Relaxed crystal structures

Ru4GeSi5 (Pca21), relaxed in HSE06:
{"group": "Pca2_1", "cell": {"a": 8.982, "b": 11.038, "c": 5.541}, "sites": [["Ru", "4a", 0.941, 0.9952, 0.2296], ["Ru", "4a", 0.562, 0.5035, 0.7594], ["Ru", "4a", 0.325, 0.7496, 0.2451], ["Ru", "4a", 0.7924, 0.7455, 0.24], ["Si", "4a", 0.0407, 0.1781, 0.4407], ["Si", "4a", 0.4544, 0.3254, 0.5543], ["Ge", "4a", 0.1894, 0.065, 0.0859], ["Si", "4a", 0.3133, 0.4297, 0.9117], ["Si", "4a", 0.1313, 0.8703, 0.3916], ["Si", "4a", 0.3565, 0.6184, 0.6001]]}

K2GeSi10 (Ama2), relaxed in HSE06:
{"group": "Ama2", "cell": {"a": 10.284, "b": 14.654, "c": 14.608}, "sites": [["K", "4a", 0, 0, 0], ["K", "4b", 0.25, 0.1217, 0.3514], ["K", "4b", 0.25, 0.2501, 0.7422], ["K", "4b", 0.25, 0.3627, 0.1146], ["Ge", "4b", 0.25, 0.146, 0.9715], ["Ge", "4b", 0.25, 0.4747, 0.6378], ["Si", "4a", 0, 0, 0.4902], ["Si", "4b", 0.25, 0.0374, 0.8358], ["Si", "4b", 0.25, 0.3409, 0.5299], ["Si", "4b", 0.25, 0.3737, 0.366], ["Si", "8c", 0.0506, 0.3079, 0.3003], ["Si", "8c", 0.0627, 0.2487, 0.5607], ["Si", "8c", 0.0644, 0.1925, 0.1834], ["Si", "8c", 0.065, 0.4315, 0.7381], ["Si", "8c", 0.0664, 0.0644, 0.7405], ["Si", "8c", 0.0692, 0.2483, 0.9282], ["Si", "8c", 0.1302, 0.4026, 0.8934], ["Si", "8c", 0.1312, 0.0953, 0.587]]}

Ge6Si65Sb4 (R3), relaxed in HSE06:
{"group": "R3", "cell": {"a": 16.906, "c": 19.016}, "sites": [["Si", "3a", 0, 0, 0.116], ["Sb", "3a", 0, 0, 0.5052], ["Si", "3a", 0, 0, 0.6406], ["Sb", "9b", 0.1217, 0.0146, 0.971], ["Si", "9b", 0.1598, 0.8907, 0.0075], ["Si", "9b", 0.3163, 0.7917, 0.004], ["Si", "9b", 0.6328, 0.5804, 0.0052], ["Si", "9b", 0.8381, 0.1059, 0.0077], ["Si", "9b", 0.6844, 0.2092, 0.0062], ["Ge", "9b", 0.3703, 0.4197, 0.007], ["Si", "9b", 0.1559, 0.895, 0.1315], ["Si", "9b", 0.1524, 0.019, 0.4608], ["Si", "9b", 0.6331, 0.5797, 0.1293], ["Si", "9b", 0.841, 0.1038, 0.1318], ["Si", "9b", 0.6838, 0.2095, 0.1302], ["Si", "9b", 0.3687, 0.4201, 0.1333], ["Si", "9b", 0.1597, 0.893, 0.5064], ["Si", "9b", 0.3163, 0.7905, 0.5019], ["Si", "9b", 0.6311, 0.5781, 0.5044], ["Si", "9b", 0.84, 0.1064, 0.5068], ["Si", "9b", 0.6827, 0.2156, 0.5022], ["Si", "9b", 0.3689, 0.4217, 0.5078], ["Si", "9b", 0.1576, 0.895, 0.6307], ["Si", "9b", 0.6321, 0.5794, 0.6288], ["Si", "9b", 0.8459, 0.1065, 0.6307], ["Ge", "9b", 0.6837, 0.2101, 0.6287], ["Si", "9b", 0.3678, 0.4213, 0.6318]]}

GeSi8As3 (P3m1), relaxed in HSE06:
{"group": "P3m1", "cell": {"a": 11.351, "c": 14.542}, "sites": [["Si", "1a", 0, 0, 0.854], ["As", "1b", "1/3", "2/3", 0.8543], ["As", "1c", "2/3", "1/3", 0.8541], ["As", "6e", 0.3276, -0.0038, 0.8525], ["Si", "3d", 0.1073, 0.8927, 0.7813], ["Ge", "3d", 0.4445, 0.5555, 0.7783], ["Ge", "3d", 0.7792, 0.2208, 0.7794], ["Si", "3d", 0.1122, 0.8878, 0.6196], ["Si", "3d", 0.444, 0.556, 0.6135], ["Si", "3d", 0.778, 0.222, 0.6141], ["Si", "3d", 0.2217, 0.7783, 0.5591], ["Si", "3d", 0.5554, 0.4446, 0.5597], ["Si", "3d", 0.8904, 0.1096, 0.5627], ["Si", "3d", 0.2225, 0.7775, 0.3976], ["Si", "3d", 0.5559, 0.4441, 0.3979], ["Si", "3d", 0.8863, 0.1137, 0.4005], ["As", "1a", 0, 0, 0.3415], ["Si", "1b", "1/3", "2/3", 0.341], ["Si", "1c", "2/3", "1/3", 0.3411], ["Si", "6e", 0.3334, -0.001, 0.3412], ["Si", "1a", 0, 0, 0.1753], ["Si", "1b", "1/3", "2/3", 0.1805], ["Si", "1c", "2/3", "1/3", 0.1801], ["Si", "6e", 0.3343, 0.0011, 0.1803], ["As", "3d", 0.1118, 0.8882, 0.1088], ["As", "3d", 0.4445, 0.5555, 0.1089], ["As", "3d", 0.7776, 0.2224, 0.1081]]}

Ge5Si67As6 (Cm), relaxed in HSE06:
{"group": "Cm", "cell": {"a": 18.75, "b": 15.416, "c": 12.758, "beta": 119.34}, "sites": [["Si", "2a", 0.021, 0, 0.166], ["As", "2a", -0.0061, 0.5, -0.008], ["As", "2a", 0.0956, 0, 0.8096], ["As", "4b", 0.9299, 0.1135, 0.9008], ["As", "4b", 0.1852, 0.114, 0.0836], ["Ge", "2a", 0.9219, 0, 0.3914], ["Ge", "4b", 0.0204, 0.2473, 0.1924], ["Ge", "4b", 0.8226, 0.1225, 0.0927], ["Si", "2a", 0.1944, 0, 0.5917], ["Si", "4b", 0.1959, 0.2495, 0.5917], ["Si", "2a", 0.1956, 0.5, 0.5926], ["Si", "4b", 0.0971, 0.2487, 0.7948], ["Si", "2a", 0.0971, 0.5, 0.7929], ["Si", "4b", -0.0059, 0.2488, -0.0114], ["Si", "2a", 0.9064, 0, 0.1942], ["Si", "4b", 0.8937, 0.2514, 0.1938], ["Si", "2a", 0.8906, 0.5, 0.191], ["Si", "2a", 0.796, 0, 0.3955], ["Si", "4b", 0.7952, 0.2502, 0.3925], ["Si", "2a", 0.7939, 0.5, 0.3879], ["Si", "2a", 0.319, 0, 0.5889], ["Si", "4b", 0.3212, 0.2502, 0.5924], ["Si", "2a", 0.322, 0.5, 0.5959], ["Si", "2a", 0.2161, 0, 0.7895], ["Si", "4b", 0.2214, 0.2505, 0.7914], ["Si", "2a", 0.2239, 0.5, 0.7937], ["Si", "4b", 0.1219, 0.2497, -0.0051], ["Si", "2a", 0.1228, 0.5, -0.0069], ["Si", "2a", 0.0189, 0.5, 0.1971], ["Si", "4b", 0.9208, 0.2501, 0.3939], ["Si", "2a", 0.9211, 0.5, 0.3941], ["Si", "4b", 0.3951, 0.1238, 0.6903], ["Si", "4b", 0.3965, 0.3736, 0.6941], ["Si", "4b", 0.2921, 0.1239, 0.8935], ["Si", "4b", 0.2989, 0.3737, 0.8899], ["Si", "4b", 0.195, 0.375, 0.0945], ["Si", "4b", 0.0939, 0.1174, 0.2899], ["Si", "4b", 0.0954, 0.3748, 0.2926], ["Si", "4b", -0.0025, 0.1266, 0.4937], ["Si", "4b", -0.0044, 0.3749, 0.4935], ["Si", "4b", 0.1216, 0.1254, 0.4904], ["Si", "4b", 0.1208, 0.3751, 0.493], ["Si", "4b", 0.0218, 0.1238, 0.6923], ["Si", "4b", 0.022, 0.3743, 0.6945], ["Si", "4b", 0.9165, 0.3723, 0.8886], ["Si", "4b", 0.8161, 0.3736, 0.0939], ["Si", "4b", 0.7212, 0.124, 0.2948], ["Si", "4b", 0.7194, 0.3734, 0.2906]]}

GeSi11As (Cm), no spin, relaxed in HSE06:
{"group": "Cm", "cell": {"a": 18.767, "b": 15.425, "c": 12.773, "beta": 119.44}, "sites": [["Si", "2a", 0.021, 0, 0.166], ["Si", "2a", -0.0047, 0.5, -0.0117], ["As", "2a", 0.0971, 0, 0.8057], ["As", "4b", 0.9321, 0.1129, 0.899], ["As", "4b", 0.1854, 0.1136, 0.0752], ["As", "2a", 0.9223, 0, 0.3889], ["Ge", "4b", 0.0217, 0.2491, 0.1877], ["Ge", "4b", 0.8231, 0.1242, 0.0894], ["Si", "2a", 0.1967, 0, 0.5893], ["Si", "4b", 0.1969, 0.2497, 0.5889], ["Si", "2a", 0.1967, 0.5, 0.589], ["Si", "4b", 0.0981, 0.2496, 0.7902], ["Si", "2a", 0.099, 0.5, 0.7905], ["Si", "4b", -0.0057, 0.2498, -0.0169], ["Si", "2a", 0.9058, 0, 0.1876], ["Si", "4b", 0.895, 0.2527, 0.1892], ["Si", "2a", 0.8928, 0.5, 0.1874], ["Si", "2a", 0.7953, 0, 0.3924], ["Si", "4b", 0.7973, 0.2479, 0.3904], ["Si", "2a", 0.7977, 0.5, 0.3882], ["Si", "2a", 0.3215, 0, 0.5874], ["Si", "4b", 0.3224, 0.2496, 0.5894], ["Si", "2a", 0.3239, 0.5, 0.5942], ["Si", "2a", 0.2182, 0, 0.7868], ["Si", "4b", 0.223, 0.2504, 0.7889], ["Si", "2a", 0.2251, 0.5, 0.79], ["Si", "4b", 0.1225, 0.2499, -0.0099], ["Si", "2a", 0.1203, 0.5, -0.0117], ["Si", "2a", 0.0193, 0.5, 0.1877], ["Si", "4b", 0.9214, 0.2504, 0.3888], ["Si", "2a", 0.9227, 0.5, 0.3897], ["Si", "4b", 0.3966, 0.1242, 0.6886], ["Si", "4b", 0.3974, 0.3732, 0.692], ["Si", "4b", 0.2945, 0.1243, 0.8893], ["Si", "4b", 0.3007, 0.3743, 0.8868], ["Si", "4b", 0.1952, 0.376, 0.0885], ["Si", "4b", 0.0926, 0.1189, 0.2859], ["Si", "4b", 0.0966, 0.3767, 0.2893], ["Si", "4b", -0.0007, 0.1277, 0.4915], ["Si", "4b", -0.0026, 0.3749, 0.4904], ["Si", "4b", 0.1231, 0.1245, 0.4872], ["Si", "4b", 0.1224, 0.3748, 0.4893], ["Si", "4b", 0.0225, 0.1236, 0.6898], ["Si", "4b", 0.0229, 0.375, 0.6905], ["Si", "4b", 0.9199, 0.3758, 0.8876], ["Si", "4b", 0.8169, 0.3746, 0.0885], ["Si", "4b", 0.722, 0.1242, 0.2891], ["Ge", "4b", 0.7205, 0.3732, 0.2873]]}

GeSi11As (Cm), relaxed in HSE06:
{"group": "Cm", "cell": {"a": 18.767, "b": 15.425, "c": 12.773, "beta": 119.44}, "sites": [["Si", "2a", 0.021, 0, 0.166], ["Si", "2a", -0.0047, 0.5, -0.0117], ["As", "2a", 0.0971, 0, 0.8057], ["As", "4b", 0.9321, 0.1129, 0.899], ["As", "4b", 0.1854, 0.1136, 0.0752], ["As", "2a", 0.9223, 0, 0.3889], ["Ge", "4b", 0.0217, 0.2491, 0.1877], ["Ge", "4b", 0.8231, 0.1242, 0.0894], ["Si", "2a", 0.1967, 0, 0.5893], ["Si", "4b", 0.1969, 0.2497, 0.5889], ["Si", "2a", 0.1967, 0.5, 0.589], ["Si", "4b", 0.0981, 0.2496, 0.7902], ["Si", "2a", 0.099, 0.5, 0.7905], ["Si", "4b", -0.0057, 0.2498, -0.0169], ["Si", "2a", 0.9058, 0, 0.1876], ["Si", "4b", 0.895, 0.2527, 0.1892], ["Si", "2a", 0.8928, 0.5, 0.1874], ["Si", "2a", 0.7953, 0, 0.3924], ["Si", "4b", 0.7973, 0.2479, 0.3904], ["Si", "2a", 0.7977, 0.5, 0.3882], ["Si", "2a", 0.3215, 0, 0.5874], ["Si", "4b", 0.3224, 0.2496, 0.5894], ["Si", "2a", 0.3239, 0.5, 0.5942], ["Si", "2a", 0.2182, 0, 0.7868], ["Si", "4b", 0.223, 0.2504, 0.7889], ["Si", "2a", 0.2251, 0.5, 0.79], ["Si", "4b", 0.1225, 0.2499, -0.0099], ["Si", "2a", 0.1203, 0.5, -0.0117], ["Si", "2a", 0.0193, 0.5, 0.1877], ["Si", "4b", 0.9214, 0.2504, 0.3888], ["Si", "2a", 0.9227, 0.5, 0.3897], ["Si", "4b", 0.3966, 0.1242, 0.6886], ["Si", "4b", 0.3974, 0.3732, 0.692], ["Si", "4b", 0.2945, 0.1243, 0.8893], ["Si", "4b", 0.3007, 0.3743, 0.8868], ["Si", "4b", 0.1952, 0.376, 0.0885], ["Si", "4b", 0.0926, 0.1189, 0.2859], ["Si", "4b", 0.0966, 0.3767, 0.2893], ["Si", "4b", -0.0007, 0.1277, 0.4915], ["Si", "4b", -0.0026, 0.3749, 0.4904], ["Si", "4b", 0.1231, 0.1245, 0.4872], ["Si", "4b", 0.1224, 0.3748, 0.4893], ["Si", "4b", 0.0225, 0.1236, 0.6898], ["Si", "4b", 0.0229, 0.375, 0.6905], ["Si", "4b", 0.9199, 0.3758, 0.8876], ["Si", "4b", 0.8169, 0.3746, 0.0885], ["Si", "4b", 0.722, 0.1242, 0.2891], ["Ge", "4b", 0.7205, 0.3732, 0.2873]]}
